Relaxed point defects in Sr3Fe2O7 (I4/mmm)

Each is one defect in a periodic cell, named by the atoms that it adds and removes. Nearby atoms may have rearranged, and its site needn't be the most stable one. Unless it was free, the lattice is the bulk crystal's, which may come from another functional.

One O vacancy (Fe18O62Sr27, net moment 74 μB), relaxed in r2SCAN+U:
107
Lattice="11.5422 0 0 -5.7711 -5.7711 10.0857 0 -23.0845 20.1713" pbc="T T T"
O 3.894 0 0
O 7.648 0 0
O 0 -1.859 1.798
O 3.844 -1.924 1.925
O 7.698 -1.924 1.925
O 0 -3.785 3.886
O 3.839 -3.839 3.899
O 7.704 -3.839 3.899
O 5.771 -5.771 6.105
O 1.986 -5.771 6.2
O 9.556 -5.771 6.2
Sr 0 -3.838 6.389
Sr 3.841 -3.841 6.389
Sr 7.701 -3.841 6.389
Fe 5.771 -5.771 8.004
Fe -1.928 -5.771 8.14
O 0 -5.771 8.124
Fe 1.928 -5.771 8.14
O 1.927 -7.695 8.161
O 9.615 -7.695 8.161
O 5.771 -7.63 8.288
O 3.913 -5.771 8.288
O 7.63 -5.771 8.288
Sr 0 -11.542 10.086
Sr 3.846 -11.542 10.086
Sr 7.697 -11.542 10.086
O 5.771 -9.665 10.086
O -1.92 -9.622 10.086
O 1.92 -9.622 10.086
Sr -3.776 -7.766 10.086
Sr 3.776 -7.766 10.086
Sr 0 -7.697 10.086
O 0 -13.469 12.016
Fe 1.922 -13.464 12.047
O 3.847 -13.469 12.011
Fe 5.771 -13.47 12.031
O 7.695 -13.469 12.011
Fe 9.621 -13.464 12.047
O -1.927 -11.542 12.016
O 1.927 -11.542 12.016
O 5.771 -11.542 12.048
O -3.847 -9.615 12.011
Fe -1.922 -9.621 12.047
O 0 -9.615 12.016
Fe 1.922 -9.621 12.047
O 3.847 -9.615 12.011
Fe 5.771 -9.615 12.031
Sr 0 -15.38 13.783
Sr 3.841 -15.383 13.782
Sr 7.701 -15.383 13.782
Sr -3.838 -11.542 13.783
Sr 0 -11.542 13.761
Sr 3.838 -11.542 13.783
O -1.932 -13.475 13.985
O 1.932 -13.475 13.985
O 5.771 -13.528 13.972
O 3.839 -15.381 16.272
O 7.704 -15.381 16.272
O 0 -15.327 16.285
Sr 1.933 -17.313 16.474
Sr 5.771 -17.313 16.496
Sr 9.609 -17.313 16.474
Sr -1.93 -13.473 16.475
Sr 1.93 -13.473 16.475
Sr 5.771 -13.475 16.474
Fe 0 -19.241 18.226
O 1.924 -19.24 18.246
Fe 3.85 -19.235 18.21
O 5.771 -19.24 18.241
Fe 7.693 -19.235 18.21
O 9.618 -19.24 18.246
O 0 -17.313 18.209
O 3.844 -17.313 18.241
O 7.698 -17.313 18.241
Fe -3.85 -15.392 18.21
O -1.924 -15.386 18.246
Fe 0 -15.386 18.226
O 1.924 -15.386 18.246
Fe 3.85 -15.392 18.21
O 5.771 -15.386 18.241
Sr 5.771 -21.159 20.171
Sr -1.995 -21.089 20.171
Sr 1.995 -21.089 20.171
O -3.851 -19.234 20.171
O 0 -19.191 20.171
O 3.851 -19.234 20.171
O -1.859 -23.084 21.969
O 1.859 -23.084 21.969
O 0 -21.226 21.969
Fe 3.844 -23.084 22.117
O 5.771 -23.084 22.133
Fe 7.699 -23.084 22.117
O -3.844 -21.161 22.096
O 3.844 -21.161 22.096
Fe 0 -23.084 22.253
Sr -1.93 -25.015 23.868
Sr 1.93 -25.015 23.868
Sr 5.771 -25.017 23.868
O -3.785 -23.084 24.057
O 3.785 -23.084 24.057
O 0 -23.084 24.152
O 5.771 -25.071 26.371
O -1.932 -25.017 26.358
O 1.932 -25.017 26.358
O -1.927 -26.932 28.332
O 1.927 -26.932 28.332
O 5.771 -26.997 28.459
